Relaxed structures from a DFT study of a proton bound to O at the 180° domain wall on (100) in polar orthorhombic (Pca21) HfO2

They can include metastable forms and reference structures, such as a clean host or a free molecule. Learned potentials proposed many of the starting structures, and made any amorphous part.

The defect with the wall at one place (HHf64O128, charge +1), relaxed in r2SCAN+rVV10:
193
Lattice="5.0433 5.0175 0 -5.0433 5.0175 0 0.0001 -0.3324 41.897" pbc="T T T"
O -1.272 3.883 0.119
O 3.771 3.883 0.119
O -3.835 6.074 0.495
O 1.208 6.074 0.495
Hf -0.193 2.42 1.14
Hf -0.193 7.438 1.14
Hf -2.677 4.743 1.471
Hf 2.366 4.743 1.471
O -1.022 5.838 2.098
O 4.021 5.839 2.098
O 1.082 3.396 2.498
O 1.082 8.414 2.498
O -1.443 3.415 2.73
O -1.443 8.432 2.73
O -3.467 5.78 3.201
O 1.576 5.78 3.201
Hf -0.198 4.79 3.754
Hf 4.845 4.79 3.754
Hf 2.332 2.424 4.085
Hf 2.332 7.442 4.085
O -0.911 1.445 4.659
O -0.912 6.462 4.659
O 1.073 3.803 5.134
O 1.073 8.821 5.134
O -1.452 3.812 5.334
O 3.591 3.813 5.333
O -3.424 6.472 5.85
O 1.619 6.472 5.85
Hf -0.193 2.453 6.368
Hf -0.193 7.471 6.368
Hf -2.712 4.783 6.7
Hf 2.331 4.783 6.7
O -0.897 5.778 7.251
O 4.146 5.778 7.251
O 1.069 3.43 7.768
O 1.069 8.448 7.768
O -1.451 3.422 7.947
O -1.451 8.44 7.946
O -3.411 5.781 8.477
O 1.633 5.78 8.478
Hf -0.196 4.805 8.977
Hf 4.847 4.805 8.976
Hf 2.324 2.467 9.316
Hf 2.324 7.483 9.316
O -0.89 1.486 9.864
O -0.89 6.505 9.863
O 1.065 3.838 10.389
O 1.065 8.856 10.388
O -1.458 3.846 10.559
O 3.585 3.847 10.559
O -3.413 6.514 11.101
O 1.63 6.513 11.1
Hf -0.198 2.478 11.589
Hf -0.198 7.498 11.587
Hf -2.724 4.808 11.926
Hf 2.321 4.808 11.928
O -0.897 5.803 12.476
O 4.148 5.801 12.479
O 1.057 3.454 13.009
O 1.056 8.473 13.008
O -1.462 3.449 13.173
O -1.463 8.462 13.177
O -3.41 5.8 13.722
O 1.629 5.801 13.716
Hf -0.207 4.835 14.191
Hf 4.838 4.832 14.204
Hf 2.317 2.487 14.541
Hf 2.315 7.512 14.538
O -0.888 1.521 15.095
O -0.9 6.529 15.096
O -3.982 3.869 15.622
O 1.051 3.862 15.621
O -1.467 3.881 15.791
O 3.577 3.879 15.787
O 1.62 6.542 16.325
O 1.626 1.527 16.365
Hf -0.206 2.527 16.815
Hf -0.202 7.523 16.815
Hf 2.279 4.816 17.129
Hf -2.721 4.828 17.157
O -0.928 0.84 17.707
O -0.888 5.841 17.729
O 1.03 8.513 18.244
O 1.042 3.466 18.256
O -1.46 3.507 18.42
O 3.545 3.478 18.385
O 1.663 5.819 18.92
O -3.383 5.788 19.018
Hf 4.72 4.871 19.373
Hf -0.188 4.886 19.469
Hf 2.329 2.547 19.824
Hf 2.386 7.478 19.766
H -3.371 4.858 20.131
O -0.882 1.551 20.35
O -0.896 6.586 20.37
O -3.811 4.101 20.742
O 1.135 3.96 20.852
O 3.671 3.95 21.038
O -1.384 3.944 21.079
O 1.598 1.551 21.521
O 1.55 6.61 21.467
Hf -0.1 2.619 22.118
Hf -0.143 7.614 22.117
Hf 2.364 4.956 22.446
Hf -2.62 4.955 22.511
O -1.263 1.289 23.069
O -1.212 6.307 23.122
O 1.262 8.528 23.409
O 1.272 3.501 23.463
O -1.222 3.752 23.698
O 3.805 3.761 23.668
O 1.358 5.957 24.033
O -3.666 5.957 24.071
Hf -2.301 2.299 24.741
Hf -2.302 7.347 24.764
Hf -4.863 4.644 25.053
Hf 0.185 4.646 25.071
O -1.47 5.732 25.668
O 3.569 5.723 25.657
O 1.461 8.308 26.041
O 1.463 3.292 26.074
O -1.053 3.311 26.297
O -1.052 8.334 26.294
O 0.984 5.687 26.745
O -4.076 5.677 26.751
Hf -2.303 4.678 27.352
Hf 2.746 4.679 27.363
Hf 0.207 2.313 27.688
Hf 0.207 7.329 27.684
O -1.594 6.358 28.218
O 3.451 6.359 28.219
O -3.582 3.696 28.69
O 1.463 3.702 28.699
O -1.055 3.701 28.902
O -1.054 8.717 28.901
O 0.922 1.34 29.404
O 0.92 6.357 29.401
Hf -2.317 2.352 29.971
Hf -2.315 7.368 29.972
Hf -4.845 4.683 30.303
Hf 0.198 4.682 30.304
O -1.616 5.671 30.812
O 3.427 5.671 30.811
O -3.588 3.321 31.328
O 1.456 3.319 31.331
O -1.067 3.324 31.517
O -1.066 8.342 31.517
O 0.897 0.663 32.031
O 0.899 5.682 32.03
Hf -2.324 4.697 32.582
Hf 2.72 4.697 32.581
Hf 0.196 2.356 32.918
Hf 0.195 7.373 32.918
O -1.628 1.379 33.428
O -1.628 6.397 33.428
O -3.594 3.736 33.948
O 1.45 3.737 33.949
O -1.07 3.732 34.135
O 3.973 3.732 34.135
O 0.9 1.382 34.647
O 0.9 6.399 34.647
Hf -2.332 2.379 35.197
Hf -2.331 7.396 35.197
Hf -4.851 4.709 35.528
Hf 0.192 4.709 35.528
O -1.618 5.71 36.053
O 3.425 5.709 36.053
O -3.593 3.352 36.564
O 1.45 3.352 36.565
O -1.075 3.36 36.767
O -1.075 8.377 36.767
O 0.911 0.702 37.242
O 0.912 5.719 37.242
Hf -2.333 4.739 37.812
Hf 2.71 4.739 37.812
Hf 0.197 2.374 38.143
Hf 0.197 7.391 38.143
O -1.576 1.382 38.7
O -1.576 6.4 38.7
O -3.602 3.748 39.169
O 1.441 3.748 39.17
O -1.084 3.767 39.402
O 3.96 3.767 39.402
O 1.021 1.325 39.803
O 1.02 6.343 39.803
Hf -2.367 2.42 40.426
Hf 2.676 2.42 40.426
Hf -4.852 4.743 40.757
Hf 0.192 4.743 40.757
O -1.209 1.089 41.406
O -1.21 6.107 41.406
O 1.271 3.28 41.781
O 1.271 8.298 41.781

The defect with the wall at one place (HHf64O128, charge +1), relaxed in r2SCAN+rVV10:
193
Lattice="5.0433 5.0175 0 -5.0433 5.0175 0 0.0001 -0.3324 41.897" pbc="T T T"
O -1.267 3.876 0.119
O 3.776 3.876 0.119
O -3.828 6.059 0.506
O 1.215 6.059 0.506
Hf -0.201 2.391 1.136
Hf -0.201 7.408 1.136
Hf -2.68 4.705 1.474
Hf 2.363 4.705 1.474
O -1.016 5.795 2.101
O 4.027 5.795 2.101
O 1.087 3.338 2.499
O 1.087 8.355 2.499
O -1.444 3.363 2.727
O -1.444 8.38 2.727
O -3.465 5.713 3.21
O 1.578 5.713 3.21
Hf -0.19 4.715 3.753
Hf -0.19 9.732 3.753
Hf 2.343 2.352 4.084
Hf 2.343 7.369 4.084
O -0.907 1.36 4.661
O -0.907 6.378 4.661
O 1.08 3.712 5.136
O 1.08 8.729 5.136
O -1.439 3.721 5.335
O 3.604 3.721 5.335
O -3.408 6.374 5.852
O 1.635 6.374 5.852
Hf -0.183 2.344 6.368
Hf -0.183 7.361 6.368
Hf -2.701 4.679 6.699
Hf 2.342 4.679 6.7
O -0.877 5.659 7.255
O 4.167 5.659 7.255
O 1.089 3.304 7.769
O 1.089 8.322 7.767
O -1.437 3.296 7.946
O -1.437 8.314 7.946
O -3.396 5.647 8.482
O 1.647 5.647 8.482
Hf -0.176 4.659 8.976
Hf -0.175 9.677 8.976
Hf 2.347 2.326 9.314
Hf 2.347 7.344 9.315
O -0.873 1.333 9.865
O -0.874 6.351 9.864
O 1.083 3.677 10.393
O 1.084 8.695 10.39
O -1.434 3.687 10.56
O 3.61 3.685 10.562
O -3.385 6.347 11.104
O 1.659 6.344 11.103
Hf -0.177 2.299 11.588
Hf -0.176 7.317 11.587
Hf -2.7 4.637 11.928
Hf 2.343 4.63 11.926
O -0.861 5.613 12.48
O 4.178 5.613 12.482
O 1.088 3.255 13.015
O 1.088 8.278 13.002
O -1.435 3.252 13.167
O -1.44 8.267 13.179
O -3.381 5.599 13.734
O 1.656 5.591 13.721
Hf -0.172 4.619 14.193
Hf -0.176 9.635 14.201
Hf 2.35 7.294 14.525
Hf 2.349 2.288 14.553
O -0.86 1.295 15.099
O -0.873 6.31 15.098
O 1.082 3.64 15.644
O 1.091 8.65 15.604
O -1.427 3.64 15.768
O 3.613 3.651 15.798
O 1.674 6.324 16.337
O -3.383 6.307 16.387
Hf -0.183 2.262 16.832
Hf -0.173 7.281 16.826
Hf -2.677 4.561 17.091
Hf 2.327 4.598 17.153
O -0.848 5.574 17.694
O 4.195 5.581 17.725
O 1.066 8.296 18.233
O 1.071 3.199 18.283
O -1.458 3.249 18.401
O -1.467 8.241 18.403
O 1.664 5.562 18.938
O -3.31 5.551 19.012
Hf -0.187 4.618 19.457
Hf -0.284 9.58 19.465
H -2.99 4.997 19.747
Hf 2.335 7.272 19.797
Hf 2.326 2.406 19.867
O -0.879 1.283 20.323
O -0.901 6.315 20.323
O 1.077 8.699 20.814
O 1.059 3.69 20.897
O -1.461 3.64 21.026
O 3.584 3.65 21.036
O -3.413 6.302 21.506
O 1.624 6.316 21.528
Hf -0.2 2.254 22.105
Hf -0.186 7.25 22.109
Hf -2.721 4.614 22.466
Hf 2.307 4.635 22.48
O -0.939 5.601 22.977
O 4.097 5.608 22.977
O 1.071 8.251 23.449
O 1.069 3.227 23.468
O -1.452 3.224 23.678
O -1.449 8.241 23.674
O -3.548 5.659 24.075
O 1.484 5.665 24.083
Hf -0.161 4.55 24.744
Hf -0.158 9.573 24.732
Hf 2.325 2.236 25.067
Hf 2.325 7.254 25.073
O -1.327 5.88 25.682
O 3.716 5.88 25.679
O -3.803 3.696 26.065
O 1.241 3.697 26.072
O -1.26 3.42 26.3
O -1.258 8.439 26.297
O 1.3 1.228 26.66
O 1.304 6.246 26.664
Hf -2.342 4.879 27.351
Hf 2.704 4.877 27.351
Hf 0.149 2.551 27.683
Hf 0.147 7.569 27.68
O -1.512 1.463 28.27
O -1.514 6.481 28.269
O -3.614 3.9 28.68
O 1.431 3.9 28.683
O -1.089 3.878 28.912
O 3.954 3.877 28.912
O 0.939 1.506 29.369
O 0.937 6.525 29.37
Hf -2.332 2.503 29.965
Hf 2.713 2.504 29.966
Hf -4.863 4.867 30.296
Hf 0.18 4.867 30.296
O -1.62 5.842 30.835
O 3.422 5.842 30.834
O -3.607 3.479 31.313
O 1.437 3.479 31.314
O -1.079 3.478 31.519
O -1.079 8.496 31.519
O 0.899 0.818 32.019
O 0.9 5.835 32.02
Hf -2.34 4.825 32.581
Hf 2.704 4.825 32.581
Hf 0.178 2.493 32.913
Hf 0.178 7.51 32.913
O -1.63 1.497 33.432
O -1.63 6.514 33.432
O -3.605 3.849 33.945
O 1.438 3.849 33.945
O -1.087 3.845 34.139
O 3.957 3.845 34.139
O 0.888 1.486 34.642
O 0.888 6.503 34.642
Hf -2.337 2.468 35.196
Hf 2.706 2.468 35.196
Hf -4.856 4.807 35.525
Hf 0.187 4.807 35.525
O -1.626 5.796 36.056
O 3.417 5.796 36.056
O -3.6 3.433 36.562
O 1.443 3.432 36.562
O -1.076 3.438 36.768
O -1.076 8.455 36.768
O 0.914 0.774 37.24
O 0.914 5.791 37.24
Hf -2.339 4.799 37.811
Hf 2.705 4.799 37.811
Hf 0.194 2.435 38.141
Hf 0.194 7.453 38.141
O -1.571 1.435 38.696
O -1.571 6.452 38.696
O -3.595 3.784 39.174
O 1.449 3.784 39.174
O -1.083 3.812 39.404
O 3.961 3.812 39.404
O 1.021 1.354 39.803
O 1.021 6.372 39.803
Hf -2.357 2.442 40.421
Hf 2.686 2.442 40.421
Hf -4.837 4.758 40.758
Hf 0.207 4.758 40.758
O -1.21 1.089 41.398
O -1.21 6.106 41.398
O 1.271 3.273 41.783
O 1.271 8.29 41.783

The defect with the wall at one place (HHf64O128, charge +1), relaxed in r2SCAN+rVV10:
193
Lattice="5.0433 5.0175 0 -5.0433 5.0175 0 0.0001 -0.3324 41.897" pbc="T T T"
O -1.274 3.881 0.121
O 3.77 3.881 0.121
O -3.835 6.073 0.494
O 1.209 6.073 0.494
Hf -0.189 2.421 1.139
Hf -0.189 7.439 1.139
Hf -2.672 4.746 1.468
Hf 2.371 4.746 1.468
O -1.018 5.841 2.101
O 4.025 5.841 2.101
O 1.089 3.4 2.497
O 1.089 8.417 2.497
O -1.436 3.418 2.731
O -1.436 8.436 2.731
O -3.461 5.785 3.202
O 1.582 5.785 3.202
Hf -0.19 4.793 3.752
Hf -0.19 9.81 3.752
Hf 2.343 2.427 4.083
Hf 2.343 7.445 4.083
O -0.901 1.449 4.661
O -0.901 6.466 4.661
O 1.086 3.808 5.134
O 1.086 8.825 5.133
O -1.439 3.818 5.334
O 3.604 3.818 5.334
O -3.411 6.478 5.852
O 1.632 6.478 5.851
Hf -0.179 2.46 6.367
Hf -0.179 7.478 6.367
Hf -2.697 4.79 6.699
Hf 2.347 4.79 6.699
O -0.881 5.786 7.253
O 4.162 5.786 7.253
O 1.086 3.438 7.769
O 1.086 8.456 7.768
O -1.434 3.43 7.947
O -1.434 8.448 7.948
O -3.391 5.789 8.48
O 1.652 5.788 8.48
Hf -0.177 4.814 8.976
Hf 4.866 4.814 8.976
Hf 2.344 2.474 9.315
Hf 2.344 7.492 9.315
O -0.867 1.497 9.866
O -0.868 6.514 9.865
O 1.087 3.848 10.391
O 1.088 8.867 10.388
O -1.437 3.858 10.558
O 3.608 3.857 10.56
O -3.389 6.526 11.105
O 1.655 6.523 11.104
Hf -0.175 2.491 11.588
Hf -0.174 7.509 11.586
Hf -2.698 4.822 11.927
Hf 2.346 4.815 11.925
O -0.871 0.795 12.48
O -0.867 5.813 12.478
O 1.083 3.464 13.016
O 1.083 8.487 13.004
O -1.434 3.46 13.168
O -1.439 8.475 13.18
O -3.378 5.815 13.733
O 1.66 5.807 13.72
Hf -0.176 4.848 14.192
Hf 4.863 4.847 14.201
Hf 2.345 7.516 14.526
Hf 2.345 2.51 14.554
O -0.856 1.534 15.098
O -0.868 6.548 15.098
O -3.951 3.878 15.605
O 1.084 3.887 15.643
O -1.433 3.886 15.764
O 3.608 3.896 15.795
O 1.668 6.579 16.339
O 1.657 1.545 16.391
Hf -0.183 2.53 16.831
Hf -0.173 7.549 16.826
Hf -2.676 4.818 17.09
Hf 2.327 4.857 17.152
O -0.854 0.838 17.717
O -0.855 5.848 17.691
O 1.061 8.578 18.236
O 1.066 3.483 18.284
O -1.46 3.529 18.397
O 3.576 3.51 18.401
O 1.671 5.85 18.942
O -3.307 5.842 19.017
Hf -0.192 4.924 19.455
Hf 4.755 4.872 19.461
Hf -2.711 2.549 19.797
H -2.996 5.285 19.755
Hf 2.327 2.705 19.868
O -0.869 1.604 20.312
O -0.888 6.637 20.315
O -3.967 4.003 20.817
O 1.061 4.012 20.897
O -1.466 3.971 21.008
O 3.578 3.975 21.023
O 1.639 1.621 21.527
O 1.636 6.656 21.552
Hf -0.201 2.616 22.101
Hf -0.184 7.614 22.104
Hf -2.715 4.941 22.464
Hf 2.314 4.959 22.475
O -0.903 0.925 22.946
O -0.895 5.938 22.948
O 1.061 3.575 23.479
O 1.064 8.599 23.463
O -1.456 3.596 23.659
O 3.589 3.596 23.655
O -3.433 5.954 24.135
O 1.601 5.957 24.143
Hf -0.198 4.967 24.741
Hf 4.849 4.972 24.73
Hf -2.723 2.611 25.071
Hf 2.32 2.611 25.066
O -0.948 1.622 25.591
O -0.948 6.638 25.592
O -3.968 3.989 26.07
O 1.076 3.99 26.077
O -1.445 4 26.301
O 3.599 4.003 26.298
O 1.494 1.561 26.694
O 1.495 6.58 26.697
Hf -0.158 7.679 27.349
Hf -0.156 2.659 27.351
Hf -2.72 4.985 27.682
Hf 2.324 4.984 27.683
O -1.321 1.331 28.301
O -1.322 6.35 28.3
O 1.241 3.52 28.684
O 1.24 8.539 28.682
O -1.26 3.791 28.918
O 3.783 3.791 28.917
O -3.741 5.987 29.281
O 1.302 5.986 29.282
Hf -2.34 2.333 29.963
Hf -2.339 7.35 29.964
Hf -4.897 4.658 30.292
Hf 0.147 4.658 30.292
O -1.512 5.748 30.89
O 3.531 5.748 30.89
O 1.427 3.306 31.295
O 1.427 8.324 31.294
O -1.091 3.331 31.532
O -1.091 8.349 31.532
O 0.94 0.68 31.985
O 0.94 5.698 31.986
Hf -2.336 4.7 32.578
Hf 2.708 4.7 32.578
Hf 0.176 2.333 32.907
Hf 0.176 7.35 32.907
O -1.617 1.353 33.457
O -1.617 6.371 33.457
O -3.612 3.717 33.926
O 1.431 3.717 33.926
O -1.087 3.717 34.143
O 3.957 3.717 34.142
O 0.903 1.358 34.63
O 0.903 6.376 34.63
Hf -2.345 2.37 35.196
Hf -2.344 7.387 35.196
Hf -4.867 4.701 35.521
Hf 0.177 4.701 35.521
O -1.62 5.708 36.063
O 3.423 5.708 36.063
O -3.609 3.349 36.556
O 1.435 3.349 36.556
O -1.089 3.354 36.773
O -1.09 8.372 36.773
O 0.907 0.701 37.235
O 0.907 5.718 37.235
Hf -2.344 4.736 37.811
Hf 2.699 4.736 37.811
Hf 0.187 2.367 38.139
Hf 0.187 7.385 38.139
O -1.58 1.373 38.706
O -1.58 6.391 38.706
O -3.611 3.739 39.166
O 1.433 3.739 39.166
O -1.092 3.761 39.406
O 3.951 3.761 39.406
O 1.017 1.317 39.8
O 1.017 6.335 39.8
Hf -2.373 2.414 40.425
Hf 2.671 2.414 40.425
Hf -4.857 4.739 40.754
Hf 0.186 4.739 40.754
O -1.211 1.087 41.41
O -1.211 6.105 41.41
O 1.269 3.28 41.779
O 1.269 8.297 41.779
